Relaxed structures from a DFT study of these cases:
- Mo(CO)6 adsorbed on Si(100)-(2×1), with one OH and one H on each dimer, and every OH on the same side of the row
- the reaction Mo(CO)6 → Mo(CO)5* + CO on Si(100)-(2×1), with one OH and one H on each dimer, and every OH on the same side of the row

They can include metastable forms and reference structures, such as a clean host or a free molecule. Learned potentials proposed many of the starting structures, and made any amorphous part.

A slab (C6H24MoO10Si56), relaxed in r2SCAN+rVV10 with the first 32 atoms held:
97
Lattice="10.8715 0 0 0 10.8715 0 0 0 32.5" pbc="T T F"
H 0.806 0.806 6.006
H 6.239 0.804 6
H 1.912 1.912 6.006
H 7.35 1.914 6
H 3.524 3.524 6.006
H 8.957 3.522 6
H 4.63 4.63 6.006
H 10.068 4.632 6
H 0.804 6.239 6
H 6.242 6.242 6.006
H 7.348 7.348 6.006
H 1.914 7.35 6
H 3.522 8.957 6
H 8.959 8.959 6.006
H 4.632 10.068 6
H 10.066 10.066 6.006
Si 0 0 6.928
Si 5.436 0 6.928
Si 2.718 2.718 6.928
Si 8.154 2.718 6.928
Si 0 5.436 6.928
Si 5.436 5.436 6.928
Si 2.718 8.154 6.928
Si 8.154 8.154 6.928
Si 4.077 1.359 8.287
Si 9.513 1.359 8.287
Si 1.359 4.077 8.287
Si 6.795 4.077 8.287
Si 4.077 6.795 8.287
Si 9.513 6.795 8.287
Si 1.359 9.513 8.287
Si 6.795 9.513 8.287
Si 8.129 0.022 9.643
Si 5.451 2.692 9.644
Si 10.851 2.742 9.643
Si 8.182 5.42 9.645
Si 2.693 5.457 9.643
Si 0.016 8.126 9.645
Si 5.414 8.179 9.643
Si 2.744 10.856 9.644
Si 1.37 1.373 10.924
Si 4.062 4.066 10.922
Si 6.803 6.806 10.921
Si 9.502 9.506 10.921
Si 6.787 1.352 11.078
Si 9.524 4.085 11.08
Si 1.352 6.785 11.081
Si 4.083 9.52 11.079
Si 5.458 5.41 12.206
Si 0.025 10.85 12.209
Si 2.71 2.726 12.28
Si 8.141 8.167 12.271
Si 8.158 2.715 12.451
Si 0.015 5.423 12.506
Si 2.72 8.15 12.454
Si 5.438 10.868 12.499
Si 9.605 1.283 13.655
Si 4.008 1.427 13.744
Si 6.729 4.127 13.708
Si 4.154 6.702 13.653
Si 9.444 6.865 13.727
Si 1.307 9.579 13.713
Si 1.433 4.005 13.81
Si 6.854 9.454 13.794
Si 4.946 3.22 14.947
Si 7.64 5.928 14.909
Si 5.903 7.6 14.931
Si 10.377 8.668 14.916
Si 8.706 10.405 14.933
Si 2.213 0.494 14.95
Si 0.47 2.177 14.973
Si 3.265 4.963 14.973
O 0.052 5.43 16.11
H 2.574 0.101 16.346
H 5.341 2.861 16.343
H 7.965 5.556 16.321
H 10.744 8.346 16.331
O 8.485 0.149 16.476
O 10.786 2.506 16.508
O 2.948 5.513 16.511
O 5.286 7.817 16.474
H 10.089 1.9 16.793
H 3.552 6.214 16.792
C 10.667 5.618 17.204
H 5.923 8.054 17.155
H 8.243 10.385 17.156
O 8.071 8.172 18.045
C 8.811 7.389 18.454
O 7.951 3.691 18.873
C 8.719 4.527 18.985
Mo 10.135 6.013 19.138
C 0.731 7.453 19.207
O 1.553 8.243 19.219
C 0.65 4.603 19.763
O 1.418 3.829 20.088
C 9.579 6.409 21.08
O 9.26 6.633 22.153

A slab (C6H24MoO10Si56), relaxed in r2SCAN+rVV10 with the first 32 atoms held:
97
Lattice="10.8715 0 0 0 10.8715 0 0 0 32.5" pbc="T T F"
H 0.806 0.806 6.006
H 6.239 0.804 6
H 1.912 1.912 6.006
H 7.35 1.914 6
H 3.524 3.524 6.006
H 8.957 3.522 6
H 4.63 4.63 6.006
H 10.068 4.632 6
H 0.804 6.239 6
H 6.242 6.242 6.006
H 7.348 7.348 6.006
H 1.914 7.35 6
H 3.522 8.957 6
H 8.959 8.959 6.006
H 4.632 10.068 6
H 10.066 10.066 6.006
Si 0 0 6.928
Si 5.436 0 6.928
Si 2.718 2.718 6.928
Si 8.154 2.718 6.928
Si 0 5.436 6.928
Si 5.436 5.436 6.928
Si 2.718 8.154 6.928
Si 8.154 8.154 6.928
Si 4.077 1.359 8.287
Si 9.513 1.359 8.287
Si 1.359 4.077 8.287
Si 6.795 4.077 8.287
Si 4.077 6.795 8.287
Si 9.513 6.795 8.287
Si 1.359 9.513 8.287
Si 6.795 9.513 8.287
Si 8.132 0.022 9.641
Si 5.455 2.692 9.643
Si 10.851 2.742 9.646
Si 8.182 5.416 9.644
Si 2.693 5.458 9.641
Si 0.018 8.13 9.646
Si 5.413 8.178 9.642
Si 2.739 10.856 9.646
Si 1.362 1.368 10.932
Si 4.065 4.068 10.917
Si 6.801 6.801 10.916
Si 9.505 9.511 10.925
Si 6.797 1.355 11.077
Si 9.525 4.086 11.083
Si 1.352 6.785 11.08
Si 4.077 9.516 11.077
Si 5.452 5.414 12.209
Si 0.012 10.857 12.235
Si 2.716 2.725 12.269
Si 8.147 8.156 12.257
Si 8.166 2.716 12.46
Si 0.014 5.428 12.506
Si 2.716 8.146 12.46
Si 5.443 10.865 12.48
Si 9.587 1.283 13.703
Si 4.024 1.425 13.725
Si 6.731 4.132 13.703
Si 4.152 6.703 13.667
Si 9.446 6.872 13.733
Si 1.291 9.564 13.724
Si 1.439 4.005 13.794
Si 6.853 9.441 13.758
Si 2.24 0.477 14.924
Si 4.955 3.212 14.938
Si 7.636 5.935 14.905
Si 5.904 7.616 14.932
Si 10.354 8.678 14.945
Si 0.509 2.155 14.956
Si 3.269 4.947 14.968
Si 8.648 10.393 14.956
O 0.048 5.494 16.161
H 2.587 0.121 16.336
H 5.341 2.849 16.335
H 7.964 5.546 16.31
H 10.719 8.338 16.355
O 10.861 2.39 16.534
O 2.936 5.443 16.522
O 5.301 7.872 16.468
O 8.175 10.824 16.489
H 3.519 6.146 16.835
H 8.651 0.689 16.887
H 5.916 8.221 17.121
H 0.692 2.374 17.192
C 10.587 5.443 17.251
O 8.039 2.946 18.238
C 8.703 3.803 18.596
O 7.73 7.514 18.551
C 8.522 6.726 18.798
Mo 9.963 5.314 19.192
O 1.356 3.094 19.516
C 0.549 3.903 19.453
C 0.414 6.801 19.715
O 1.158 7.623 19.983
C 9.321 5.129 21.141
O 8.968 5.02 22.221

A slab (C6H24MoO10Si56), relaxed in r2SCAN+rVV10 with the first 32 atoms held:
97
Lattice="10.8715 0 0 0 10.8715 0 0 0 32.5" pbc="T T F"
H 0.806 0.806 6.006
H 6.239 0.804 6
H 1.912 1.912 6.006
H 7.35 1.914 6
H 3.524 3.524 6.006
H 8.957 3.522 6
H 4.63 4.63 6.006
H 10.068 4.632 6
H 0.804 6.239 6
H 6.242 6.242 6.006
H 7.348 7.348 6.006
H 1.914 7.35 6
H 3.522 8.957 6
H 8.959 8.959 6.006
H 4.632 10.068 6
H 10.066 10.066 6.006
Si 0 0 6.928
Si 5.436 0 6.928
Si 2.718 2.718 6.928
Si 8.154 2.718 6.928
Si 0 5.436 6.928
Si 5.436 5.436 6.928
Si 2.718 8.154 6.928
Si 8.154 8.154 6.928
Si 4.077 1.359 8.287
Si 9.513 1.359 8.287
Si 1.359 4.077 8.287
Si 6.795 4.077 8.287
Si 4.077 6.795 8.287
Si 9.513 6.795 8.287
Si 1.359 9.513 8.287
Si 6.795 9.513 8.287
Si 8.131 0.022 9.642
Si 5.455 2.692 9.643
Si 10.851 2.742 9.645
Si 8.181 5.418 9.644
Si 2.693 5.457 9.642
Si 0.017 8.128 9.646
Si 5.413 8.178 9.642
Si 2.741 10.855 9.645
Si 1.365 1.369 10.926
Si 4.066 4.069 10.919
Si 6.8 6.802 10.919
Si 9.504 9.509 10.924
Si 6.794 1.355 11.078
Si 9.523 4.086 11.081
Si 1.351 6.785 11.08
Si 4.079 9.517 11.078
Si 5.453 5.414 12.212
Si 0.017 10.855 12.224
Si 2.716 2.723 12.269
Si 8.145 8.159 12.262
Si 8.163 2.718 12.459
Si 0.011 5.427 12.505
Si 2.717 8.147 12.458
Si 5.442 10.867 12.485
Si 9.59 1.279 13.684
Si 4.019 1.426 13.731
Si 6.731 4.134 13.711
Si 4.152 6.704 13.668
Si 9.441 6.868 13.733
Si 1.295 9.567 13.718
Si 1.435 4 13.791
Si 6.852 9.444 13.768
Si 2.233 0.478 14.93
Si 4.949 3.216 14.942
Si 7.635 5.936 14.919
Si 5.901 7.616 14.938
Si 10.358 8.678 14.932
Si 0.495 2.154 14.953
Si 3.26 4.95 14.965
Si 8.657 10.398 14.951
O 10.868 5.391 16.108
H 2.584 0.109 16.336
H 5.334 2.855 16.34
H 7.963 5.55 16.327
H 10.729 8.335 16.34
O 10.793 2.382 16.512
O 2.908 5.457 16.514
O 5.294 7.878 16.471
O 8.223 10.866 16.485
H 3.505 6.145 16.836
H 8.761 0.699 16.862
H 5.904 8.255 17.113
H 0.593 2.57 17.176
C 10.691 5.609 17.214
O 7.946 7.931 18.243
C 8.797 7.251 18.592
O 1.537 8.416 19.018
O 8.272 3.544 19.143
C 0.785 7.561 19.09
C 8.996 4.425 19.177
Mo 10.314 6.003 19.178
C 0.971 4.725 19.688
O 1.819 4.001 19.933
C 9.909 6.405 21.159
O 9.678 6.63 22.253

A slab (C6H24MoO10Si56), relaxed in r2SCAN+rVV10 with the first 32 atoms held:
97
Lattice="10.8715 0 0 0 10.8715 0 0 0 32.5" pbc="T T F"
H 0.806 0.806 6.006
H 6.239 0.804 6
H 1.912 1.912 6.006
H 7.35 1.914 6
H 3.524 3.524 6.006
H 8.957 3.522 6
H 4.63 4.63 6.006
H 10.068 4.632 6
H 0.804 6.239 6
H 6.242 6.242 6.006
H 7.348 7.348 6.006
H 1.914 7.35 6
H 3.522 8.957 6
H 8.959 8.959 6.006
H 4.632 10.068 6
H 10.066 10.066 6.006
Si 0 0 6.928
Si 5.436 0 6.928
Si 2.718 2.718 6.928
Si 8.154 2.718 6.928
Si 0 5.436 6.928
Si 5.436 5.436 6.928
Si 2.718 8.154 6.928
Si 8.154 8.154 6.928
Si 4.077 1.359 8.287
Si 9.513 1.359 8.287
Si 1.359 4.077 8.287
Si 6.795 4.077 8.287
Si 4.077 6.795 8.287
Si 9.513 6.795 8.287
Si 1.359 9.513 8.287
Si 6.795 9.513 8.287
Si 8.132 0.022 9.641
Si 5.455 2.693 9.643
Si 10.851 2.741 9.645
Si 8.181 5.417 9.644
Si 2.693 5.457 9.642
Si 0.018 8.129 9.646
Si 5.413 8.178 9.642
Si 2.74 10.855 9.646
Si 1.363 1.367 10.93
Si 4.066 4.069 10.918
Si 6.799 6.801 10.918
Si 9.505 9.511 10.924
Si 6.796 1.356 11.077
Si 9.525 4.085 11.082
Si 1.352 6.785 11.079
Si 4.078 9.516 11.078
Si 5.451 5.416 12.213
Si 0.013 10.857 12.232
Si 2.717 2.722 12.267
Si 8.147 8.158 12.256
Si 8.165 2.717 12.461
Si 0.014 5.427 12.504
Si 2.716 8.146 12.461
Si 5.443 10.866 12.481
Si 9.588 1.282 13.699
Si 4.023 1.425 13.727
Si 6.731 4.133 13.706
Si 4.151 6.705 13.674
Si 9.444 6.871 13.729
Si 1.293 9.564 13.723
Si 1.438 4.001 13.789
Si 6.854 9.443 13.759
Si 2.239 0.476 14.926
Si 4.953 3.214 14.94
Si 7.636 5.937 14.908
Si 5.906 7.619 14.936
Si 10.355 8.675 14.941
Si 0.506 2.154 14.957
Si 3.263 4.946 14.968
Si 8.652 10.393 14.954
O 0.026 5.447 16.074
H 2.586 0.118 16.337
H 5.339 2.85 16.338
H 7.965 5.553 16.315
H 10.722 8.33 16.351
O 10.847 2.386 16.532
O 2.912 5.438 16.52
O 5.313 7.884 16.473
O 8.189 10.835 16.487
H 3.501 6.129 16.849
H 8.702 0.673 16.889
H 5.926 8.265 17.111
H 0.673 2.398 17.194
C 10.625 5.468 17.181
O 7.907 7.703 18.449
O 8.036 3.158 18.502
C 8.696 6.923 18.725
C 8.756 4.006 18.755
Mo 10.115 5.498 19.153
C 0.653 4.041 19.428
O 1.424 3.198 19.494
C 0.664 6.956 19.453
O 1.471 7.752 19.585
C 9.608 5.512 21.152
O 9.328 5.522 22.258

A slab (C6H24MoO10Si56), relaxed in r2SCAN+rVV10 with the first 32 atoms held:
97
Lattice="10.8715 0 0 0 10.8715 0 0 0 32.5" pbc="T T F"
H 0.806 0.806 6.006
H 6.239 0.804 6
H 1.912 1.912 6.006
H 7.35 1.914 6
H 3.524 3.524 6.006
H 8.957 3.522 6
H 4.63 4.63 6.006
H 10.068 4.632 6
H 0.804 6.239 6
H 6.242 6.242 6.006
H 7.348 7.348 6.006
H 1.914 7.35 6
H 3.522 8.957 6
H 8.959 8.959 6.006
H 4.632 10.068 6
H 10.066 10.066 6.006
Si 0 0 6.928
Si 5.436 0 6.928
Si 2.718 2.718 6.928
Si 8.154 2.718 6.928
Si 0 5.436 6.928
Si 5.436 5.436 6.928
Si 2.718 8.154 6.928
Si 8.154 8.154 6.928
Si 4.077 1.359 8.287
Si 9.513 1.359 8.287
Si 1.359 4.077 8.287
Si 6.795 4.077 8.287
Si 4.077 6.795 8.287
Si 9.513 6.795 8.287
Si 1.359 9.513 8.287
Si 6.795 9.513 8.287
Si 8.132 0.022 9.641
Si 5.455 2.692 9.643
Si 10.851 2.742 9.645
Si 8.182 5.417 9.644
Si 2.693 5.458 9.641
Si 0.017 8.129 9.646
Si 5.413 8.178 9.642
Si 2.739 10.856 9.646
Si 1.362 1.368 10.931
Si 4.065 4.068 10.917
Si 6.8 6.801 10.917
Si 9.505 9.511 10.925
Si 6.796 1.355 11.076
Si 9.525 4.086 11.083
Si 1.352 6.785 11.08
Si 4.077 9.516 11.077
Si 5.451 5.414 12.209
Si 0.012 10.857 12.233
Si 2.715 2.725 12.269
Si 8.147 8.157 12.257
Si 8.166 2.716 12.459
Si 0.014 5.428 12.506
Si 2.715 8.147 12.46
Si 5.443 10.865 12.48
Si 9.587 1.283 13.7
Si 4.023 1.425 13.725
Si 6.731 4.132 13.702
Si 4.152 6.703 13.667
Si 9.446 6.872 13.732
Si 1.291 9.565 13.724
Si 1.439 4.005 13.794
Si 6.853 9.442 13.76
Si 2.239 0.478 14.925
Si 4.954 3.212 14.937
Si 7.636 5.935 14.903
Si 5.904 7.615 14.933
Si 10.354 8.678 14.945
Si 0.506 2.156 14.955
Si 3.269 4.947 14.967
Si 8.649 10.395 14.956
O 0.054 5.491 16.155
H 2.586 0.122 16.336
H 5.339 2.849 16.335
H 7.964 5.546 16.308
H 10.719 8.338 16.355
O 10.85 2.388 16.531
O 2.937 5.442 16.522
O 5.302 7.87 16.469
O 8.183 10.833 16.489
H 3.521 6.144 16.836
H 8.665 0.696 16.882
H 5.92 8.215 17.122
H 0.679 2.397 17.191
C 10.59 5.449 17.244
O 7.999 2.996 18.228
O 7.757 7.574 18.497
C 8.671 3.846 18.586
C 8.534 6.776 18.757
Mo 9.948 5.346 19.18
C 0.509 3.915 19.48
O 1.303 3.097 19.57
C 0.419 6.816 19.695
O 1.177 7.628 19.957
C 9.282 5.205 21.125
O 8.909 5.123 22.201

A slab (C6H24MoO10Si56), relaxed in r2SCAN+rVV10 with the first 32 atoms held:
97
Lattice="10.8715 0 0 0 10.8715 0 0 0 32.5" pbc="T T F"
H 0.806 0.806 6.006
H 6.239 0.804 6
H 1.912 1.912 6.006
H 7.35 1.914 6
H 3.524 3.524 6.006
H 8.957 3.522 6
H 4.63 4.63 6.006
H 10.068 4.632 6
H 0.804 6.239 6
H 6.242 6.242 6.006
H 7.348 7.348 6.006
H 1.914 7.35 6
H 3.522 8.957 6
H 8.959 8.959 6.006
H 4.632 10.068 6
H 10.066 10.066 6.006
Si 0 0 6.928
Si 5.436 0 6.928
Si 2.718 2.718 6.928
Si 8.154 2.718 6.928
Si 0 5.436 6.928
Si 5.436 5.436 6.928
Si 2.718 8.154 6.928
Si 8.154 8.154 6.928
Si 4.077 1.359 8.287
Si 9.513 1.359 8.287
Si 1.359 4.077 8.287
Si 6.795 4.077 8.287
Si 4.077 6.795 8.287
Si 9.513 6.795 8.287
Si 1.359 9.513 8.287
Si 6.795 9.513 8.287
Si 8.131 0.024 9.642
Si 5.458 2.702 9.646
Si 10.85 2.74 9.641
Si 8.173 5.411 9.643
Si 2.698 5.459 9.645
Si 0.028 8.135 9.644
Si 5.411 8.175 9.641
Si 2.736 10.847 9.646
Si 1.351 1.357 10.924
Si 4.08 4.085 10.93
Si 6.784 6.787 10.918
Si 9.518 9.519 10.917
Si 6.795 1.362 11.078
Si 9.514 4.073 11.077
Si 1.371 6.803 11.082
Si 4.07 9.503 11.08
Si 2.731 2.703 12.233
Si 8.169 8.133 12.211
Si 10.865 0.004 12.257
Si 5.434 5.441 12.268
Si 8.161 2.712 12.481
Si 0.012 5.434 12.46
Si 2.732 8.145 12.505
Si 5.434 10.864 12.461
Si 4.01 1.411 13.724
Si 1.434 4 13.7
Si 6.741 4.143 13.726
Si 9.449 6.85 13.705
Si 6.869 9.422 13.672
Si 1.291 9.589 13.73
Si 9.572 1.289 13.76
Si 4.157 6.721 13.792
Si 2.201 0.523 14.943
Si 4.957 3.195 14.925
Si 7.672 5.931 14.939
Si 10.354 8.654 14.906
Si 8.623 10.335 14.935
Si 0.497 2.24 14.955
Si 3.224 4.872 14.956
Si 5.984 7.664 14.968
O 2.756 8.188 16.107
H 5.304 2.838 16.336
H 8.058 5.567 16.336
H 10.684 8.267 16.312
H 2.566 0.18 16.353
O 0.031 2.679 16.488
O 2.697 5.105 16.532
O 5.641 8.157 16.522
O 8.028 10.595 16.472
H 6.228 8.851 16.845
H 0.531 3.4 16.887
H 8.643 0.088 17.117
H 3.396 5.105 17.193
C 2.461 8.178 17.208
O 10.758 5.782 18.381
O 10.556 10.342 18.493
C 0.584 6.634 18.681
C 0.473 9.556 18.757
Mo 1.902 8.136 19.169
C 3.329 6.695 19.435
O 4.116 5.866 19.498
C 3.285 9.607 19.566
O 4.066 10.415 19.758
C 1.338 8.069 21.151
O 1.026 8.025 22.248

A slab (H24O4Si56), relaxed in r2SCAN+rVV10 with the first 32 atoms held:
84
Lattice="10.8715 0 0 0 10.8715 0 0 0 32.5" pbc="T T F"
H 0.806 0.806 6.006
H 6.239 0.804 6
H 1.912 1.912 6.006
H 7.35 1.914 6
H 3.524 3.524 6.006
H 8.957 3.522 6
H 4.63 4.63 6.006
H 10.068 4.632 6
H 0.804 6.239 6
H 6.242 6.242 6.006
H 7.348 7.348 6.006
H 1.914 7.35 6
H 3.522 8.957 6
H 8.959 8.959 6.006
H 4.632 10.068 6
H 10.066 10.066 6.006
Si 0 0 6.928
Si 5.436 0 6.928
Si 2.718 2.718 6.928
Si 8.154 2.718 6.928
Si 0 5.436 6.928
Si 5.436 5.436 6.928
Si 2.718 8.154 6.928
Si 8.154 8.154 6.928
Si 4.077 1.359 8.287
Si 9.513 1.359 8.287
Si 1.359 4.077 8.287
Si 6.795 4.077 8.287
Si 4.077 6.795 8.287
Si 9.513 6.795 8.287
Si 1.359 9.513 8.287
Si 6.795 9.513 8.287
Si 8.129 0.022 9.644
Si 5.451 2.691 9.643
Si 10.851 2.742 9.644
Si 8.181 5.42 9.644
Si 2.694 5.457 9.644
Si 0.016 8.127 9.644
Si 5.414 8.179 9.644
Si 2.745 10.856 9.643
Si 1.37 1.371 10.922
Si 4.065 4.066 10.922
Si 6.804 6.806 10.923
Si 9.502 9.504 10.923
Si 6.786 1.352 11.079
Si 9.518 4.083 11.08
Si 1.353 6.789 11.08
Si 4.084 9.521 11.079
Si 5.463 5.407 12.208
Si 0.029 10.845 12.209
Si 2.709 2.728 12.275
Si 8.144 8.164 12.276
Si 8.154 2.715 12.455
Si 0.008 5.428 12.497
Si 2.721 8.154 12.456
Si 5.438 10.869 12.501
Si 9.607 1.281 13.648
Si 4.156 6.7 13.647
Si 4.005 1.431 13.743
Si 6.73 4.129 13.721
Si 9.447 6.861 13.734
Si 1.306 9.578 13.722
Si 1.424 4.013 13.794
Si 6.855 9.452 13.797
Si 2.208 0.503 14.948
Si 4.934 3.228 14.947
Si 7.654 5.924 14.933
Si 5.905 7.593 14.929
Si 10.383 8.654 14.933
Si 8.713 10.403 14.929
Si 0.468 2.192 14.961
Si 3.245 4.968 14.961
H 2.571 0.117 16.345
H 5.32 2.866 16.345
H 8 5.566 16.343
H 10.741 8.308 16.344
O 8.485 0.182 16.459
O 10.8 2.567 16.481
O 2.874 5.51 16.482
O 5.255 7.82 16.46
H 10.085 2 16.794
H 3.441 6.228 16.789
H 5.866 8.025 17.172
H 8.258 10.446 17.168

A slab (C6H24MoO10Si56), relaxed in r2SCAN+rVV10 with the first 32 atoms held:
97
Lattice="10.8715 0 0 0 10.8715 0 0 0 32.5" pbc="T T F"
H 0.806 0.806 6.006
H 6.239 0.804 6
H 1.912 1.912 6.006
H 7.35 1.914 6
H 3.524 3.524 6.006
H 8.957 3.522 6
H 4.63 4.63 6.006
H 10.068 4.632 6
H 0.804 6.239 6
H 6.242 6.242 6.006
H 7.348 7.348 6.006
H 1.914 7.35 6
H 3.522 8.957 6
H 8.959 8.959 6.006
H 4.632 10.068 6
H 10.066 10.066 6.006
Si 0 0 6.928
Si 5.436 0 6.928
Si 2.718 2.718 6.928
Si 8.154 2.718 6.928
Si 0 5.436 6.928
Si 5.436 5.436 6.928
Si 2.718 8.154 6.928
Si 8.154 8.154 6.928
Si 4.077 1.359 8.287
Si 9.513 1.359 8.287
Si 1.359 4.077 8.287
Si 6.795 4.077 8.287
Si 4.077 6.795 8.287
Si 9.513 6.795 8.287
Si 1.359 9.513 8.287
Si 6.795 9.513 8.287
Si 8.13 0.024 9.644
Si 5.464 2.697 9.643
Si 10.848 2.742 9.644
Si 8.176 5.408 9.644
Si 2.695 5.457 9.642
Si 0.022 8.138 9.646
Si 5.415 8.176 9.642
Si 2.733 10.852 9.645
Si 1.349 1.36 10.928
Si 4.082 4.079 10.916
Si 6.793 6.788 10.916
Si 9.511 9.521 10.927
Si 6.805 1.366 11.085
Si 9.508 4.067 11.085
Si 1.358 6.793 11.075
Si 4.078 9.516 11.073
Si 2.743 2.699 12.23
Si 5.439 5.431 12.243
Si 8.17 8.13 12.229
Si 10.852 0.017 12.262
Si 5.442 0.002 12.467
Si 8.165 2.71 12.507
Si 0.002 5.426 12.47
Si 2.724 8.15 12.465
Si 4.024 1.426 13.735
Si 1.451 3.998 13.694
Si 6.719 4.145 13.732
Si 4.146 6.725 13.727
Si 9.449 6.846 13.732
Si 6.872 9.43 13.683
Si 1.288 9.578 13.695
Si 9.576 1.287 13.81
Si 2.24 0.461 14.93
Si 3.209 4.934 14.95
Si 7.632 5.947 14.937
Si 5.93 7.673 14.938
Si 10.389 8.645 14.92
Si 0.573 2.207 14.951
Si 4.932 3.227 14.959
Si 8.635 10.306 14.969
H 2.602 0.017 16.302
H 7.97 5.574 16.344
H 10.788 8.298 16.312
H 5.306 2.863 16.357
O 0.306 2.749 16.531
O 2.63 5.329 16.457
O 5.43 8.1 16.461
O 8.035 10.522 16.503
H 0.057 3.692 16.59
H 5.959 8.772 16.906
H 3.202 5.845 17.035
H 8.672 10.485 17.226
C 10.527 5.464 17.379
O 10.418 6.334 18.082
O 3.809 1.178 18.43
C 2.717 1.522 18.448
O 10.368 10.189 18.388
C 10.867 0.354 18.471
Mo 0.804 2.188 18.745
C 1.668 3.997 19.194
C 9.831 2.903 19.276
O 2.192 4.953 19.541
O 8.822 3.294 19.649
C 1.072 1.711 20.624
O 1.22 1.425 21.729

A slab (H24O4Si56), relaxed in r2SCAN+rVV10 with the first 32 atoms held:
84
Lattice="10.8715 0 0 0 10.8715 0 0 0 32.5" pbc="T T F"
H 0.806 0.806 6.006
H 6.239 0.804 6
H 1.912 1.912 6.006
H 7.35 1.914 6
H 3.524 3.524 6.006
H 8.957 3.522 6
H 4.63 4.63 6.006
H 10.068 4.632 6
H 0.804 6.239 6
H 6.242 6.242 6.006
H 7.348 7.348 6.006
H 1.914 7.35 6
H 3.522 8.957 6
H 8.959 8.959 6.006
H 4.632 10.068 6
H 10.066 10.066 6.006
Si 0 0 6.928
Si 5.436 0 6.928
Si 2.718 2.718 6.928
Si 8.154 2.718 6.928
Si 0 5.436 6.928
Si 5.436 5.436 6.928
Si 2.718 8.154 6.928
Si 8.154 8.154 6.928
Si 4.077 1.359 8.287
Si 9.513 1.359 8.287
Si 1.359 4.077 8.287
Si 6.795 4.077 8.287
Si 4.077 6.795 8.287
Si 9.513 6.795 8.287
Si 1.359 9.513 8.287
Si 6.795 9.513 8.287
Si 8.131 0.023 9.644
Si 5.458 2.697 9.643
Si 10.849 2.741 9.644
Si 8.175 5.414 9.643
Si 2.695 5.459 9.644
Si 0.022 8.133 9.643
Si 5.413 8.177 9.644
Si 2.739 10.85 9.643
Si 1.357 1.358 10.921
Si 4.076 4.077 10.921
Si 6.793 6.794 10.921
Si 9.511 9.513 10.922
Si 6.795 1.361 11.08
Si 9.512 4.078 11.079
Si 1.359 6.797 11.079
Si 4.077 9.514 11.079
Si 2.728 2.705 12.239
Si 5.444 5.425 12.242
Si 8.163 8.142 12.24
Si 0.007 10.861 12.242
Si 8.158 2.716 12.478
Si 0.004 5.434 12.475
Si 2.721 8.153 12.477
Si 5.44 10.87 12.477
Si 9.584 1.281 13.723
Si 4.014 1.424 13.731
Si 1.432 3.997 13.713
Si 6.731 4.142 13.731
Si 4.147 6.717 13.72
Si 9.45 6.86 13.73
Si 6.866 9.432 13.717
Si 1.295 9.579 13.731
Si 2.217 0.503 14.941
Si 0.498 2.212 14.944
Si 4.934 3.222 14.942
Si 3.212 4.927 14.941
Si 7.654 5.938 14.941
Si 5.933 7.643 14.943
Si 10.371 8.656 14.941
Si 8.648 10.36 14.943
H 2.582 0.135 16.343
H 5.296 2.859 16.346
H 8.018 5.573 16.344
H 10.733 8.292 16.345
O 10.847 2.609 16.475
O 2.673 5.314 16.47
O 5.404 8.03 16.475
O 8.114 10.742 16.475
H 0.501 3.267 16.941
H 3.187 5.974 16.945
H 8.642 0.515 16.957
H 5.954 8.65 16.964

A slab (C5H24MoO9Si56), relaxed in r2SCAN+rVV10 with the first 32 atoms held:
95
Lattice="10.8715 0 0 0 10.8715 0 0 0 32.5" pbc="T T F"
H 0.806 0.806 6.006
H 6.239 0.804 6
H 1.912 1.912 6.006
H 7.35 1.914 6
H 3.524 3.524 6.006
H 8.957 3.522 6
H 4.63 4.63 6.006
H 10.068 4.632 6
H 0.804 6.239 6
H 6.242 6.242 6.006
H 7.348 7.348 6.006
H 1.914 7.35 6
H 3.522 8.957 6
H 8.959 8.959 6.006
H 4.632 10.068 6
H 10.066 10.066 6.006
Si 0 0 6.928
Si 5.436 0 6.928
Si 2.718 2.718 6.928
Si 8.154 2.718 6.928
Si 0 5.436 6.928
Si 5.436 5.436 6.928
Si 2.718 8.154 6.928
Si 8.154 8.154 6.928
Si 4.077 1.359 8.287
Si 9.513 1.359 8.287
Si 1.359 4.077 8.287
Si 6.795 4.077 8.287
Si 4.077 6.795 8.287
Si 9.513 6.795 8.287
Si 1.359 9.513 8.287
Si 6.795 9.513 8.287
Si 8.133 0.025 9.649
Si 5.473 2.698 9.639
Si 10.845 2.738 9.643
Si 8.166 5.408 9.644
Si 2.697 5.462 9.643
Si 0.022 8.149 9.646
Si 5.411 8.175 9.644
Si 2.732 10.841 9.643
Si 1.338 1.338 10.919
Si 4.101 4.088 10.906
Si 6.782 6.784 10.924
Si 9.521 9.533 10.939
Si 6.805 1.366 11.089
Si 9.496 4.062 11.078
Si 1.364 6.813 11.072
Si 4.073 9.509 11.081
Si 2.77 2.669 12.167
Si 8.176 8.125 12.213
Si 10.854 0.024 12.308
Si 5.428 5.439 12.276
Si 10.863 5.442 12.429
Si 8.157 2.711 12.521
Si 2.72 8.159 12.498
Si 5.442 10.867 12.464
Si 1.46 3.987 13.556
Si 4.016 1.419 13.719
Si 9.449 6.845 13.717
Si 6.878 9.417 13.662
Si 6.722 4.149 13.755
Si 4.136 6.736 13.784
Si 1.291 9.587 13.755
Si 9.557 1.299 13.858
Si 0.575 2.283 14.898
Si 4.919 3.214 14.945
Si 3.169 4.879 14.89
Si 10.382 8.619 14.946
Si 2.226 0.514 14.959
Si 7.658 5.944 14.955
Si 5.958 7.676 14.961
Si 8.621 10.279 14.982
H 10.74 8.21 16.335
H 2.601 0.186 16.366
H 5.224 2.848 16.357
O 0.391 3.069 16.39
O 2.408 5.079 16.38
H 8.048 5.587 16.352
H 1.01 3.824 16.467
O 5.529 8.174 16.48
O 7.962 10.436 16.503
H 6.092 8.864 16.852
H 2.907 5.452 17.113
H 8.583 10.419 17.239
O 7.586 2.774 17.814
C 8.703 2.699 18.059
O 10.438 10.266 18.245
C 10.571 0.543 18.284
Mo 10.685 2.532 18.543
C 1.805 2.332 18.982
C 10.75 4.536 19.033
O 2.914 2.196 19.23
O 10.779 5.625 19.38
C 10.21 2.171 20.412
O 9.932 1.956 21.509
